Relaxed crystal structures

Mg3MoN4 (I-42m), relaxed in r2SCAN:
{"group": "I-42m", "cell": {"a": 4.714, "c": 9.254}, "sites": [["Mo", "2a", 0, 0, 0], ["Mg", "2b", 0, 0, 0.5], ["Mg", "4d", 0, 0.5, 0.25], ["N", "8i", 0.2282, 0.2282, 0.1161]]}

BN (R3m), relaxed in HSE06:
{"group": "R3m", "cell": {"a": 2.495, "c": 12.114}, "sites": [["B", "3a", 0, 0, 0], ["N", "3a", 0, 0, 0.3333]]}
